Relaxed surfaces of NiCu2Zn3 (P-3m1)

Miller indices refer to the conventional cell with roughly a = 4.1 Å, c = 5.0 Å. A slab's termination, or an adsorbate's site, needn't be the most stable one. Unless it was free, the lattice is the bulk crystal's, which may come from another functional.

A (10-12) slab (8 Cu, 4 Ni and 12 Zn atoms), relaxed in RPBE:
24
Lattice="4.2032 0 0 0 8.9191 0 0 0 20.4775" pbc="T T F"
Zn 0 7.373 6.795
Zn 0 1.456 6.864
Zn 0 4.546 6.945
Cu 2.102 2.943 7.197
Cu 2.102 8.855 7.169
Ni 2.102 6.036 7.338
Ni 0 2.935 8.966
Cu 0 8.914 9.02
Cu 0 6.013 9.054
Zn 2.102 1.481 9.333
Zn 2.102 4.428 9.252
Zn 2.102 7.489 9.39
Zn 0 1.501 11.144
Zn 0 4.413 11.087
Zn 0 7.473 11.225
Cu 2.102 5.888 11.423
Ni 2.102 0.047 11.511
Cu 2.102 2.987 11.458
Ni 0 5.866 13.139
Cu 0 0.039 13.281
Cu 0 3.047 13.308
Zn 2.102 7.355 13.533
Zn 2.102 1.526 13.614
Zn 2.102 4.529 13.682

A (10-12) slab with H added as an adsorbate (16 Cu, 1 H, 8 Ni and 24 Zn atoms), relaxed in RPBE with the first 24 atoms held:
49
Lattice="8.4064 0 0 0 8.9191 0 0 0 20.4775" pbc="T T F"
Zn 0 7.373 5.545
Zn 4.203 7.373 5.545
Zn 0 1.456 5.614
Zn 4.203 1.456 5.614
Zn 0 4.546 5.695
Zn 4.203 4.546 5.695
Cu 2.102 2.943 5.947
Cu 6.305 2.943 5.947
Cu 2.102 8.855 5.919
Cu 6.305 8.855 5.919
Ni 2.102 6.036 6.088
Ni 6.305 6.036 6.088
Ni 0 2.935 7.716
Ni 4.203 2.935 7.716
Cu 0 6.013 7.804
Cu 4.203 6.013 7.804
Cu 0 8.914 7.77
Cu 4.203 8.914 7.77
Zn 2.102 4.428 8.002
Zn 6.305 4.428 8.002
Zn 2.102 1.481 8.083
Zn 6.305 1.481 8.083
Zn 2.102 7.489 8.14
Zn 6.305 7.489 8.14
Zn 4.206 4.399 9.835
Zn 4.206 1.502 9.884
Zn 0.003 4.478 9.903
Zn 0 7.469 9.929
Zn 0.002 1.45 9.962
Zn 4.207 7.478 10.007
Ni 2.108 0.012 10.237
Ni 6.305 0.013 10.25
Cu 2.078 2.988 10.17
Cu 6.332 2.989 10.174
Cu 2.115 5.918 10.173
Cu 6.299 5.912 10.18
Ni 4.189 5.809 11.894
Cu 4.184 0.118 12.035
Cu 4.197 3.015 12.031
Cu 8.394 3.058 12.043
Ni 8.393 6.033 11.997
Cu 8.388 8.791 12.084
Zn 2.051 1.52 12.298
Zn 6.328 1.516 12.306
Zn 2.198 7.357 12.303
Zn 6.178 7.358 12.293
Zn 2.074 4.51 12.365
Zn 6.311 4.519 12.375
H 0.245 7.28 13.021

A (10-12) slab with H added as an adsorbate (16 Cu, 1 H, 8 Ni and 24 Zn atoms), relaxed in RPBE with the first 24 atoms held:
49
Lattice="8.4064 0 0 0 8.9191 0 0 0 20.4775" pbc="T T F"
Zn 0 7.373 5.545
Zn 4.203 7.373 5.545
Zn 0 1.456 5.614
Zn 4.203 1.456 5.614
Zn 0 4.546 5.695
Zn 4.203 4.546 5.695
Cu 2.102 2.943 5.947
Cu 6.305 2.943 5.947
Cu 2.102 8.855 5.919
Cu 6.305 8.855 5.919
Ni 2.102 6.036 6.088
Ni 6.305 6.036 6.088
Ni 0 2.935 7.716
Ni 4.203 2.935 7.716
Cu 0 6.013 7.804
Cu 4.203 6.013 7.804
Cu 0 8.914 7.77
Cu 4.203 8.914 7.77
Zn 2.102 4.428 8.002
Zn 6.305 4.428 8.002
Zn 2.102 1.481 8.083
Zn 6.305 1.481 8.083
Zn 2.102 7.489 8.14
Zn 6.305 7.489 8.14
Zn 0.011 4.407 9.84
Zn 4.224 4.416 9.838
Zn 0.002 1.513 9.856
Zn 4.205 1.515 9.919
Zn 0.013 7.448 10.039
Zn 4.218 7.466 9.955
Ni 6.314 0.05 10.249
Ni 2.096 0.057 10.238
Cu 2.103 3.013 10.229
Cu 6.313 2.997 10.21
Cu 2.119 5.87 10.16
Cu 6.345 5.878 10.189
Ni 4.199 5.891 11.883
Cu 8.396 0.159 12.009
Cu 8.386 2.95 12.034
Ni 0 5.777 11.971
Cu 4.207 8.9 12.016
Cu 4.178 3.094 12.074
Zn 2.074 7.392 12.218
Zn 2.144 1.523 12.346
Zn 6.233 1.532 12.347
Zn 6.342 7.363 12.254
Zn 2.105 4.523 12.439
Zn 6.282 4.509 12.414
H 0.609 5.259 13.315

A (10-12) slab with H added as an adsorbate (16 Cu, 1 H, 8 Ni and 24 Zn atoms), relaxed in RPBE with the first 24 atoms held:
49
Lattice="8.4064 0 0 0 8.9191 0 0 0 20.4775" pbc="T T F"
Zn 0 7.373 5.545
Zn 4.203 7.373 5.545
Zn 0 1.456 5.614
Zn 4.203 1.456 5.614
Zn 0 4.546 5.695
Zn 4.203 4.546 5.695
Cu 2.102 2.943 5.947
Cu 6.305 2.943 5.947
Cu 2.102 8.855 5.919
Cu 6.305 8.855 5.919
Ni 2.102 6.036 6.088
Ni 6.305 6.036 6.088
Ni 0 2.935 7.716
Ni 4.203 2.935 7.716
Cu 0 6.013 7.804
Cu 4.203 6.013 7.804
Cu 0 8.914 7.77
Cu 4.203 8.914 7.77
Zn 2.102 4.428 8.002
Zn 6.305 4.428 8.002
Zn 2.102 1.481 8.083
Zn 6.305 1.481 8.083
Zn 2.102 7.489 8.14
Zn 6.305 7.489 8.14
Zn 4.212 4.421 9.832
Zn 4.2 1.482 9.93
Zn 8.405 1.503 9.86
Zn 0.011 4.435 9.897
Zn 4.216 7.466 9.963
Zn 8.404 7.477 9.987
Cu 2.105 2.979 10.175
Cu 6.304 2.986 10.192
Cu 2.112 5.911 10.166
Cu 6.331 5.891 10.187
Ni 2.091 0.012 10.275
Ni 6.306 0.031 10.267
Ni 4.175 5.873 11.889
Cu 8.366 0.147 12.005
Cu 8.372 2.947 12.043
Cu 4.189 3.096 12.04
Ni 8.388 5.935 11.989
Cu 4.155 8.859 12.052
Zn 2.129 1.529 12.334
Zn 6.201 1.519 12.338
Zn 2.056 7.353 12.314
Zn 6.276 7.359 12.283
Zn 2.054 4.476 12.351
Zn 6.307 4.516 12.391
H 0.549 6.689 13.247

A (10-12) slab with CH3 added as an adsorbate (1 C, 16 Cu, 3 H, 8 Ni and 24 Zn atoms), relaxed in RPBE with the first 24 atoms held:
52
Lattice="8.4064 0 0 0 8.9191 0 0 0 20.4775" pbc="T T F"
Zn 0 7.373 5.545
Zn 4.203 7.373 5.545
Zn 0 1.456 5.614
Zn 4.203 1.456 5.614
Zn 0 4.546 5.695
Zn 4.203 4.546 5.695
Cu 2.102 2.943 5.947
Cu 6.305 2.943 5.947
Cu 2.102 8.855 5.919
Cu 6.305 8.855 5.919
Ni 2.102 6.036 6.088
Ni 6.305 6.036 6.088
Ni 0 2.935 7.716
Ni 4.203 2.935 7.716
Cu 0 6.013 7.804
Cu 4.203 6.013 7.804
Cu 0 8.914 7.77
Cu 4.203 8.914 7.77
Zn 2.102 4.428 8.002
Zn 6.305 4.428 8.002
Zn 2.102 1.481 8.083
Zn 6.305 1.481 8.083
Zn 2.102 7.489 8.14
Zn 6.305 7.489 8.14
Zn 0.038 4.407 9.812
Zn 4.166 4.409 9.811
Zn 4.219 1.494 9.925
Zn 8.391 1.495 9.924
Zn 0.025 7.459 9.937
Zn 4.178 7.459 9.936
Cu 2.102 5.9 10.126
Cu 6.304 3.042 10.166
Cu 6.306 5.876 10.161
Ni 6.305 8.91 10.264
Ni 2.102 0.123 10.388
Cu 2.103 2.885 10.385
Ni 4.215 5.87 11.87
Ni 8.399 5.868 11.869
Cu 4.221 3.134 12.007
Cu 8.392 3.13 12.008
Cu 4.247 8.841 11.989
Cu 8.365 8.846 11.989
Zn 6.306 1.548 12.249
Zn 2.103 7.325 12.255
Zn 6.308 7.298 12.302
Zn 6.307 4.545 12.445
Zn 2.105 4.603 12.378
Zn 2.102 1.405 12.626
C 2.109 1.609 14.649
H 3.135 1.786 14.996
H 1.472 2.447 14.959
H 1.729 0.68 15.092

A (10-12) slab with CH3 added as an adsorbate (1 C, 16 Cu, 3 H, 8 Ni and 24 Zn atoms), relaxed in RPBE with the first 24 atoms held:
52
Lattice="8.4064 0 0 0 8.9191 0 0 0 20.4775" pbc="T T F"
Zn 0 7.373 5.545
Zn 4.203 7.373 5.545
Zn 0 1.456 5.614
Zn 4.203 1.456 5.614
Zn 0 4.546 5.695
Zn 4.203 4.546 5.695
Cu 2.102 2.943 5.947
Cu 6.305 2.943 5.947
Cu 2.102 8.855 5.919
Cu 6.305 8.855 5.919
Ni 2.102 6.036 6.088
Ni 6.305 6.036 6.088
Ni 0 2.935 7.716
Ni 4.203 2.935 7.716
Cu 0 6.013 7.804
Cu 4.203 6.013 7.804
Cu 0 8.914 7.77
Cu 4.203 8.914 7.77
Zn 2.102 4.428 8.002
Zn 6.305 4.428 8.002
Zn 2.102 1.481 8.083
Zn 6.305 1.481 8.083
Zn 2.102 7.489 8.14
Zn 6.305 7.489 8.14
Zn 4.209 4.384 9.834
Zn 0.002 1.505 9.855
Zn 4.208 1.51 9.886
Zn 0.006 4.477 9.93
Zn 4.208 7.496 9.986
Zn 0.006 7.409 10.052
Ni 6.331 0.049 10.249
Ni 2.084 0.053 10.247
Cu 2.083 2.982 10.182
Cu 6.333 2.984 10.184
Cu 2.126 5.888 10.165
Cu 6.298 5.89 10.166
Ni 4.21 5.839 11.862
Cu 0.005 0.119 11.994
Cu 4.209 0.105 12.029
Cu 0.005 2.951 12.032
Cu 4.21 3.009 12.064
Ni 0.013 5.902 12.232
Zn 2.153 7.389 12.22
Zn 6.266 7.385 12.226
Zn 2.113 4.475 12.34
Zn 6.306 4.48 12.343
Zn 2.122 1.533 12.362
Zn 6.296 1.533 12.361
C 0.064 5.983 14.247
H 8.356 7.027 14.572
H 7.652 5.393 14.683
H 1.005 5.599 14.666

A (10-12) slab with CH3 added as an adsorbate (1 C, 16 Cu, 3 H, 8 Ni and 24 Zn atoms), relaxed in RPBE with the first 24 atoms held:
52
Lattice="8.4064 0 0 0 8.9191 0 0 0 20.4775" pbc="T T F"
Zn 0 7.373 5.545
Zn 4.203 7.373 5.545
Zn 0 1.456 5.614
Zn 4.203 1.456 5.614
Zn 0 4.546 5.695
Zn 4.203 4.546 5.695
Cu 2.102 2.943 5.947
Cu 6.305 2.943 5.947
Cu 2.102 8.855 5.919
Cu 6.305 8.855 5.919
Ni 2.102 6.036 6.088
Ni 6.305 6.036 6.088
Ni 0 2.935 7.716
Ni 4.203 2.935 7.716
Cu 0 6.013 7.804
Cu 4.203 6.013 7.804
Cu 0 8.914 7.77
Cu 4.203 8.914 7.77
Zn 2.102 4.428 8.002
Zn 6.305 4.428 8.002
Zn 2.102 1.481 8.083
Zn 6.305 1.481 8.083
Zn 2.102 7.489 8.14
Zn 6.305 7.489 8.14
Zn 0.017 4.423 9.799
Zn 4.185 4.39 9.837
Zn 0.002 1.472 9.928
Zn 4.234 1.506 9.895
Zn 0.021 7.517 10.036
Zn 4.217 7.468 9.959
Cu 2.101 5.876 10.117
Cu 6.32 3.019 10.168
Cu 6.308 5.879 10.159
Ni 6.331 0.03 10.322
Ni 2.143 0.071 10.252
Cu 2.08 2.923 10.308
Ni 8.357 5.836 11.879
Ni 4.171 5.856 11.868
Cu 4.163 0.019 12
Cu 8.323 3.159 11.984
Cu 4.092 3.047 12.069
Cu 8.333 0.062 12.164
Zn 2.076 7.314 12.183
Zn 6.185 1.593 12.287
Zn 6.248 7.315 12.274
Zn 6.21 4.518 12.427
Zn 2.059 4.564 12.396
Zn 1.999 1.468 12.451
C 0.877 0.907 14.193
H 0.091 0.142 14.337
H 0.511 1.837 14.641
H 1.751 0.539 14.752
